Relaxed structures: Pm-3m YPd3(100) on P4/mbm Nb3B2(100)

6 cells of YPd3(100) on 5 of Nb3B2(100), with [01-2] along [012]; the film is strained by +4.7% and −2.7% in the plane and −0.6% along its normal. The learned potential PET-MAD placed the film on the substrate, for up to three pairs of terminations. DFT then relaxed up to 6 Å on each side of the interface, with the rest of the substrate held and the rest of the film rigid, and the same atoms of each slab alone.

The interface (40 B, 60 Nb, 54 Pd and 18 Y atoms), relaxed in r2SCAN+rVV10:
172
Lattice="-6.578 6.195 0 -9.867 -6.195 0 0 0 38.4" pbc="T T F"
B -9.872 -3.692 7.627
B -6.583 -3.692 7.627
B -9.872 2.503 7.627
B -6.583 2.503 7.627
B -3.294 2.503 7.627
Nb -11.514 -2.088 7.864
Nb -8.225 -2.088 7.864
Nb -4.936 -2.088 7.864
Nb -8.225 4.107 7.864
Nb -4.936 4.107 7.864
Nb -8.225 -5.131 8.626
Nb -11.514 1.064 8.626
Nb -8.225 1.064 8.626
Nb -4.936 1.064 8.626
Nb -1.647 1.064 8.626
B -13.157 -0.694 9.156
B -9.868 -0.694 9.156
B -6.579 -0.694 9.156
B -3.29 -0.694 9.156
B -6.579 5.501 9.156
Nb -9.867 -3.109 9.827
Nb -6.578 -3.109 9.827
Nb -9.867 3.086 9.827
Nb -6.578 3.086 9.827
Nb -3.289 3.086 9.827
B -9.868 -5.552 10.404
B -13.157 0.643 10.404
B -9.868 0.643 10.404
B -6.579 0.643 10.404
B -3.29 0.643 10.404
Nb -14.8 -1.094 10.904
Nb -11.511 -1.094 10.904
Nb -8.222 -1.094 10.904
Nb -4.933 -1.094 10.904
Nb -8.222 5.101 10.904
Nb -11.511 -4.225 11.76
Nb -8.222 -4.225 11.76
Nb -11.511 1.97 11.76
Nb -8.222 1.97 11.76
Nb -4.933 1.97 11.76
B -13.155 -2.439 12.248
B -9.866 -2.439 12.248
B -6.577 -2.439 12.248
B -9.866 3.756 12.248
B -6.577 3.756 12.248
Nb -13.156 0 12.868
Nb -9.867 0 12.868
Nb -6.578 0 12.868
Nb -3.289 0 12.868
Nb 0 0 12.868
B -9.867 -3.751 13.522
B -6.578 -3.752 13.522
B -9.867 2.444 13.522
B -6.578 2.444 13.522
B -3.289 2.444 13.522
Nb -11.509 -1.986 13.983
Nb -8.217 -1.988 13.987
Nb -4.942 -1.989 13.99
Nb -8.222 4.207 13.982
Nb -4.934 4.207 13.99
Nb -8.224 1.111 14.842
Nb -4.937 1.111 14.847
Nb -1.646 1.1 14.835
Nb -8.214 -5.093 14.863
Nb -11.512 1.115 14.856
B -13.159 -0.651 15.334
B -9.861 -0.657 15.302
B -6.578 -0.659 15.319
B -3.308 -0.655 15.307
B -6.575 5.531 15.319
Nb -9.844 -3.132 15.953
Nb -6.569 -3.126 16.029
Nb -9.883 3.08 15.969
Nb -6.574 3.073 15.975
Nb -3.287 3.081 15.969
B -9.861 0.675 16.635
B -3.299 0.672 16.624
B -9.854 -5.556 16.662
B -13.161 0.665 16.695
B -6.585 0.68 16.679
Nb -11.503 -1.052 17.026
Nb -8.203 -1.047 17.03
Nb -8.251 5.119 17.027
Nb -14.815 -1.078 17.094
Nb -4.959 -1.038 17.063
Nb -11.48 -4.226 17.836
Nb -8.246 2.012 17.915
Nb -4.934 1.982 17.915
Nb -8.22 -4.258 17.98
Nb -11.5 1.951 17.968
B -9.785 -2.387 18.171
B -9.955 3.821 18.245
B -13.072 -2.361 18.251
B -6.623 3.782 18.293
B -6.57 -2.391 18.46
Nb -9.847 -0.038 19.044
Nb -3.28 0.083 19.05
Nb -6.706 6.03 19.133
Nb -6.662 0.063 19.209
Nb -13.281 -0.205 19.319
Pd -11.243 -2.208 19.687
Pd -8.337 -2.1 19.816
Pd -4.833 -1.891 19.846
Pd -8.611 4.146 19.882
Pd -6.407 -3.948 20.337
Pd -6.367 2.924 20.273
Pd -3.888 3.504 20.267
Pd -1.749 1.505 20.633
Pd -8.702 1.532 20.711
Pd -8.857 -4.851 20.768
Pd -4.803 0.836 20.895
Pd -11.305 0.262 21.044
Y -5.764 5.148 22.479
Y -11.847 -2.109 22.615
Pd -5.529 -1.365 22.576
Y -10.748 2.443 22.569
Pd -8.178 3.646 22.616
Y -7.983 -2.903 22.687
Pd -9.337 -0.434 22.682
Y -2.924 -0.042 22.701
Pd -13.346 0.645 22.674
Y -6.908 1.083 22.759
Pd -4.426 2.653 22.814
Pd -10.384 -4.582 22.988
Pd -6.047 -3.493 24.647
Pd -13.744 -1.437 24.635
Pd -11.307 0.125 24.567
Pd -8.463 -5.083 24.735
Pd -9.9 -2.429 24.694
Pd -3.579 -1.974 24.675
Pd -7.419 -0.941 24.692
Pd -1.074 -0.498 24.688
Pd -4.937 0.577 24.683
Pd -8.852 1.647 24.656
Pd -2.517 2.144 24.722
Pd -6.346 3.186 24.691
Pd -10.438 -4.554 26.703
Y -7.973 -3.007 26.696
Y -11.81 -1.974 26.696
Pd -5.504 -1.456 26.703
Pd -9.341 -0.424 26.703
Y -3.039 0.091 26.696
Pd -13.178 0.609 26.703
Y -6.877 1.123 26.696
Y -10.714 2.156 26.696
Pd -4.408 2.674 26.703
Pd -8.245 3.706 26.703
Y -5.78 5.253 26.696
Pd -8.519 -5.072 28.741
Pd -3.585 -1.974 28.741
Pd -7.422 -0.942 28.741
Pd -11.259 0.091 28.741
Pd -2.489 2.156 28.741
Pd -6.326 3.188 28.741
Pd -6.053 -3.522 28.766
Pd -9.89 -2.489 28.766
Pd -13.728 -1.457 28.766
Pd -1.12 -0.424 28.766
Pd -4.957 0.608 28.766
Pd -8.794 1.641 28.766
Pd -10.438 -4.554 30.587
Pd -5.504 -1.456 30.587
Pd -9.342 -0.424 30.587
Pd -13.179 0.609 30.587
Pd -4.408 2.674 30.587
Pd -8.245 3.706 30.587
Y -7.972 -3 30.821
Y -11.809 -1.968 30.821
Y -3.039 0.098 30.821
Y -6.876 1.13 30.821
Y -10.713 2.163 30.821
Y -5.78 5.26 30.821

The strained slab of Pm-3m YPd3(100) alone (54 Pd and 18 Y atoms), relaxed in r2SCAN+rVV10:
72
Lattice="-6.578 6.195 0 -9.867 -6.195 0 0 0 24" pbc="T T F"
Pd -6.056 -3.499 6.944
Pd -9.893 -2.467 6.944
Pd -13.73 -1.434 6.944
Pd -1.122 -0.402 6.944
Pd -4.959 0.631 6.944
Pd -8.796 1.663 6.944
Pd -8.523 -5.048 6.97
Pd -3.59 -1.951 6.97
Pd -7.427 -0.918 6.97
Pd -11.264 0.114 6.97
Pd -2.494 2.179 6.97
Pd -6.331 3.212 6.97
Pd -10.44 -4.533 8.925
Y -7.973 -2.985 8.879
Y -11.811 -1.952 8.879
Pd -5.507 -1.435 8.925
Pd -9.344 -0.403 8.925
Y -3.04 0.113 8.879
Pd -13.181 0.63 8.925
Y -6.877 1.145 8.879
Y -10.714 2.178 8.879
Pd -4.41 2.695 8.925
Pd -8.248 3.727 8.925
Y -5.781 5.275 8.879
Pd -8.522 -5.051 10.938
Pd -6.056 -3.502 10.941
Pd -9.893 -2.47 10.941
Pd -3.588 -1.954 10.938
Pd -13.73 -1.437 10.941
Pd -7.426 -0.921 10.938
Pd -1.122 -0.405 10.941
Pd -11.263 0.112 10.938
Pd -4.96 0.628 10.941
Pd -8.797 1.66 10.941
Pd -2.492 2.177 10.938
Pd -6.329 3.209 10.938
Pd -10.438 -4.535 12.938
Y -7.974 -2.988 12.931
Y -11.811 -1.955 12.931
Pd -5.505 -1.437 12.938
Pd -9.342 -0.405 12.938
Y -3.04 0.11 12.931
Pd -13.179 0.628 12.938
Y -6.877 1.142 12.931
Y -10.715 2.175 12.931
Pd -4.408 2.693 12.938
Pd -8.246 3.725 12.938
Y -5.781 5.272 12.931
Pd -8.519 -5.053 14.977
Pd -6.054 -3.503 15.001
Pd -9.891 -2.47 15.001
Pd -3.586 -1.956 14.977
Pd -13.728 -1.438 15.001
Pd -7.423 -0.923 14.977
Pd -1.121 -0.406 15.001
Pd -11.26 0.11 14.977
Pd -4.958 0.627 15.001
Pd -8.795 1.66 15.001
Pd -2.49 2.175 14.977
Pd -6.327 3.207 14.977
Pd -10.439 -4.535 16.823
Pd -5.505 -1.437 16.823
Pd -9.342 -0.405 16.823
Pd -13.18 0.628 16.823
Pd -4.409 2.693 16.823
Pd -8.246 3.725 16.823
Y -7.973 -2.981 17.056
Y -11.81 -1.949 17.056
Y -3.039 0.116 17.056
Y -6.877 1.149 17.056
Y -10.714 2.181 17.056
Y -5.78 5.279 17.056

The interface (40 B, 60 Nb, 54 Pd and 18 Y atoms), relaxed in r2SCAN+rVV10:
172
Lattice="-6.578 6.195 0 -9.867 -6.195 0 0 0 38.4" pbc="T T F"
Nb -14.801 0.939 7.652
Nb -11.511 0.939 7.652
Nb -8.223 0.939 7.652
Nb -4.934 0.939 7.652
Nb -1.645 0.939 7.652
B -13.157 -0.561 8.145
B -9.867 -0.561 8.145
B -6.579 -0.561 8.145
B -3.29 -0.561 8.145
B -6.579 5.634 8.145
Nb -13.155 -3.094 8.465
Nb -9.866 -3.094 8.465
Nb -6.577 -3.094 8.465
Nb -9.866 3.101 8.465
Nb -6.577 3.101 8.465
B -9.868 -5.46 9.329
B -13.157 0.735 9.329
B -9.868 0.735 9.329
B -6.579 0.735 9.329
B -3.29 0.735 9.329
Nb -14.8 -1.092 9.745
Nb -11.511 -1.092 9.745
Nb -8.222 -1.092 9.745
Nb -4.933 -1.092 9.745
Nb -8.222 5.103 9.745
Nb -11.51 -4.194 10.589
Nb -8.221 -4.194 10.589
Nb -11.51 2.001 10.589
Nb -8.221 2.001 10.589
Nb -4.932 2.001 10.589
B -13.156 -2.448 11.033
B -9.867 -2.448 11.033
B -6.578 -2.448 11.033
B -9.867 3.747 11.033
B -6.578 3.747 11.033
Nb -9.867 -6.188 11.704
Nb -13.156 0.007 11.704
Nb -9.867 0.007 11.704
Nb -6.578 0.007 11.704
Nb -3.289 0.007 11.704
B -9.867 -3.752 12.343
B -6.578 -3.752 12.343
B -9.867 2.443 12.343
B -6.578 2.443 12.343
B -3.289 2.443 12.343
Nb -11.512 -1.991 12.794
Nb -8.223 -1.991 12.794
Nb -4.934 -1.991 12.794
Nb -8.223 4.204 12.794
Nb -4.933 4.204 12.794
Nb -8.223 -5.088 13.678
Nb -11.511 1.107 13.678
Nb -8.223 1.107 13.678
Nb -4.934 1.107 13.678
Nb -1.645 1.107 13.678
B -13.151 -0.655 14.143
B -9.865 -0.651 14.149
B -6.582 5.54 14.14
B -6.583 -0.656 14.157
B -3.298 -0.656 14.153
Nb -9.863 -3.096 14.77
Nb -6.576 -3.093 14.79
Nb -9.872 3.103 14.785
Nb -6.588 3.102 14.771
Nb -3.289 3.096 14.766
B -9.861 -5.552 15.451
B -13.151 0.643 15.464
B -9.869 0.648 15.47
B -6.588 0.646 15.465
B -3.295 0.639 15.467
Nb -14.8 -1.088 15.877
Nb -11.499 -1.088 15.892
Nb -8.23 -1.089 15.906
Nb -4.946 -1.081 15.912
Nb -8.231 5.111 15.887
Nb -11.493 -4.231 16.733
Nb -8.214 -4.217 16.748
Nb -4.958 1.979 16.732
Nb -11.52 1.977 16.762
Nb -8.236 1.978 16.768
B -13.15 -2.361 17.129
B -6.576 3.831 17.149
B -9.87 -2.382 17.151
B -6.598 -2.384 17.243
B -9.865 3.833 17.168
Nb -9.86 -6.174 17.992
Nb -13.15 0.01 17.984
Nb -9.857 0.038 18.046
Nb -6.629 0.011 18.015
Nb -3.278 0.104 18.041
B -3.32 2.528 18.293
B -9.867 -3.705 18.379
B -9.888 2.535 18.418
B -6.6 2.536 18.374
B -6.605 -3.7 18.492
Nb -4.894 4.091 18.833
Nb -8.231 4.153 18.849
Nb -11.498 -2.185 18.872
Nb -8.323 -2.121 18.917
Nb -4.871 -2.077 18.893
Pd -8.3 -4.799 19.739
Pd -11.6 1.451 19.735
Pd -5.432 1.461 19.881
Pd -1.011 0.322 20.409
Pd -2.913 2.24 20.382
Pd -7.684 0.029 20.512
Pd -9.074 2.388 20.547
Pd -13.264 -0.746 20.642
Pd -10.288 -0.921 20.724
Pd -3.582 -0.61 20.651
Pd -6.518 -2.644 20.783
Pd -6.526 3.948 20.83
Y -10.505 -3.585 22.379
Pd -15.695 -0.033 22.475
Pd -10.895 3.185 22.538
Pd -8.242 -1.925 22.644
Y -5.672 -0.439 22.574
Y -13.31 1.472 22.57
Pd -7.041 2.024 22.629
Y -4.441 3.532 22.62
Y -8.415 4.651 22.689
Y -9.527 0.661 22.782
Pd -3.112 1.037 22.782
Pd -11.896 -1.048 22.906
Pd -8.664 -4.107 24.542
Pd -12.437 -3.128 24.644
Pd -6.227 -2.554 24.558
Pd -3.757 -1.023 24.642
Pd -13.927 -0.498 24.635
Pd -1.152 0.528 24.602
Pd -5.104 1.564 24.64
Pd -6.434 4.127 24.599
Pd -9.983 -1.554 24.701
Pd -7.55 0.026 24.658
Pd -11.442 1.111 24.678
Pd -8.941 2.633 24.665
Y -10.573 -3.598 26.656
Pd -8.104 -2.047 26.663
Pd -11.941 -1.015 26.663
Y -5.639 -0.5 26.656
Pd -15.778 0.018 26.663
Y -9.476 0.533 26.656
Pd -3.17 1.05 26.663
Y -13.314 1.565 26.656
Pd -7.008 2.083 26.663
Pd -10.845 3.115 26.663
Y -4.543 3.63 26.656
Y -8.38 4.663 26.656
Pd -8.653 -4.113 28.725
Pd -12.49 -3.08 28.725
Pd -6.185 -2.565 28.701
Pd -10.022 -1.533 28.701
Pd -3.72 -1.015 28.725
Pd -13.859 -0.5 28.701
Pd -7.557 0.017 28.725
Pd -1.251 0.532 28.701
Pd -11.394 1.05 28.725
Pd -5.089 1.565 28.701
Pd -8.926 2.597 28.701
Pd -6.461 4.147 28.725
Pd -8.104 -2.047 30.547
Pd -11.941 -1.014 30.547
Pd -15.779 0.018 30.547
Pd -3.171 1.051 30.547
Pd -7.008 2.083 30.547
Pd -10.845 3.116 30.547
Y -10.572 -3.591 30.781
Y -5.639 -0.493 30.781
Y -9.476 0.539 30.781
Y -13.313 1.572 30.781
Y -4.542 3.637 30.781
Y -8.379 4.669 30.781

The interface (40 B, 60 Nb, 54 Pd and 18 Y atoms), relaxed in r2SCAN+rVV10:
172
Lattice="-6.578 6.195 0 -9.867 -6.195 0 0 0 38.4" pbc="T T F"
Nb -9.868 -6.057 7.627
Nb -13.157 0.138 7.627
Nb -9.868 0.138 7.627
Nb -6.579 0.138 7.627
Nb -3.29 0.138 7.627
B -9.867 -3.88 8.445
B -6.578 -3.881 8.445
B -9.867 2.315 8.445
B -6.578 2.315 8.445
B -3.289 2.315 8.445
Nb -11.51 -2.038 8.702
Nb -8.221 -2.038 8.702
Nb -4.932 -2.038 8.702
Nb -8.221 4.157 8.702
Nb -4.932 4.157 8.702
Nb -8.222 -5.151 9.586
Nb -11.511 1.044 9.586
Nb -8.222 1.044 9.586
Nb -4.933 1.044 9.586
Nb -1.644 1.044 9.586
B -13.157 -0.699 9.967
B -9.868 -0.699 9.967
B -6.579 -0.699 9.967
B -3.29 -0.699 9.967
B -6.579 5.496 9.967
Nb -13.156 -3.087 10.656
Nb -9.867 -3.087 10.656
Nb -6.578 -3.087 10.656
Nb -9.867 3.108 10.656
Nb -6.578 3.108 10.656
B -9.867 -5.558 11.344
B -13.156 0.637 11.344
B -9.867 0.637 11.344
B -6.578 0.637 11.344
B -3.289 0.637 11.344
Nb -14.8 -1.108 11.766
Nb -11.511 -1.108 11.766
Nb -8.222 -1.108 11.766
Nb -4.933 -1.108 11.766
Nb -8.222 5.087 11.766
Nb -11.511 -4.203 12.666
Nb -8.222 -4.203 12.666
Nb -11.511 1.992 12.666
Nb -8.222 1.992 12.666
Nb -4.933 1.992 12.666
B -13.156 -2.443 13.1
B -9.867 -2.443 13.1
B -6.578 -2.443 13.1
B -9.867 3.752 13.1
B -6.578 3.752 13.1
Nb -13.156 0 13.754
Nb -9.867 0 13.754
Nb -6.578 0 13.754
Nb -3.289 0 13.754
Nb 0 0 13.754
B -9.87 -3.743 14.405
B -6.579 -3.737 14.417
B -9.866 2.453 14.405
B -6.577 2.458 14.42
B -3.298 2.456 14.42
Nb -11.518 -1.97 14.882
Nb -8.218 -1.974 14.879
Nb -4.933 -1.973 14.883
Nb -8.216 4.222 14.885
Nb -4.93 4.227 14.897
Nb -8.22 -5.077 15.706
Nb -11.516 1.115 15.714
Nb -8.218 1.117 15.716
Nb -4.94 1.122 15.731
Nb -1.651 1.115 15.708
B -13.155 -0.643 16.232
B -9.863 -0.646 16.213
B -6.574 -0.647 16.239
B -3.289 -0.64 16.219
B -6.571 5.547 16.238
Nb -9.88 -3.1 16.84
Nb -9.871 3.099 16.842
Nb -13.162 -3.087 16.892
Nb -6.567 -3.092 16.896
Nb -6.58 3.129 16.902
B -9.875 -5.487 17.428
B -13.157 0.716 17.435
B -9.872 0.697 17.431
B -6.587 0.712 17.471
B -3.312 0.704 17.459
Nb -14.778 -0.977 18.01
Nb -11.499 -1.003 17.985
Nb -8.234 -1.009 17.973
Nb -4.919 -1.032 17.985
Nb -1.661 -0.989 17.968
Nb -8.246 -4.255 18.749
Nb -11.54 -4.301 18.751
Nb -11.497 1.854 18.817
Nb -8.255 1.938 18.757
Nb -4.983 1.962 18.809
B -9.83 -2.495 19.058
B -9.826 3.699 19.078
B -13.117 -2.39 19.193
B -6.553 -2.475 19.275
B -6.624 3.841 19.286
Pd -6.53 -0.113 20.003
Pd -3.521 0.304 20.138
Pd -9.719 -5.998 20.2
Pd -9.732 0.213 20.191
Pd -4.729 -2.23 20.564
Pd -8.342 -2.105 20.587
Pd -12.355 -0.732 20.559
Pd -4.845 4.005 20.628
Pd -8.435 4.463 20.581
Pd -13.331 1.837 20.84
Pd -10.898 -3.07 20.852
Pd -6.981 2.288 20.988
Pd -7.773 0.203 22.606
Y -1.494 0.735 22.604
Y -9.266 2.669 22.623
Pd -8.932 -3.896 22.69
Pd -3.862 -0.845 22.72
Y -14.197 -0.252 22.715
Y -5.113 1.671 22.7
Pd -12.767 -2.793 22.759
Y -6.441 -2.287 22.802
Y -10.255 -1.203 22.76
Pd -11.642 1.214 22.777
Pd -6.701 4.371 22.753
Pd -7.229 2.278 24.626
Pd -9.478 -5.948 24.703
Pd -10.812 -3.374 24.685
Pd -8.35 -1.823 24.726
Pd -12.207 -0.792 24.73
Pd -5.857 -0.264 24.707
Pd -9.676 0.752 24.725
Pd -3.351 1.251 24.723
Pd -13.576 1.795 24.703
Pd -11.063 3.327 24.708
Pd -4.795 3.842 24.717
Pd -8.608 4.85 24.696
Pd -8.886 -3.895 26.733
Pd -12.723 -2.863 26.733
Y -6.421 -2.348 26.726
Y -10.258 -1.316 26.726
Pd -3.952 -0.798 26.733
Y -14.095 -0.283 26.726
Pd -7.789 0.235 26.733
Y -1.488 0.749 26.726
Pd -11.627 1.267 26.733
Y -5.325 1.782 26.726
Y -9.162 2.814 26.726
Pd -6.693 4.365 26.733
Pd -10.804 -3.381 28.772
Pd -8.339 -1.831 28.796
Pd -12.176 -0.798 28.796
Pd -5.87 -0.283 28.772
Pd -16.013 0.234 28.796
Pd -9.708 0.749 28.772
Pd -3.405 1.267 28.796
Pd -13.545 1.782 28.772
Pd -7.242 2.299 28.796
Pd -11.079 3.332 28.796
Pd -4.774 3.847 28.772
Pd -8.611 4.879 28.772
Pd -8.886 -3.895 30.617
Pd -12.723 -2.863 30.617
Pd -3.953 -0.798 30.617
Pd -7.79 0.235 30.617
Pd -11.627 1.267 30.617
Pd -6.693 4.365 30.617
Y -6.42 -2.341 30.851
Y -10.258 -1.309 30.851
Y -14.095 -0.276 30.851
Y -1.487 0.756 30.851
Y -5.324 1.789 30.851
Y -9.161 2.821 30.851
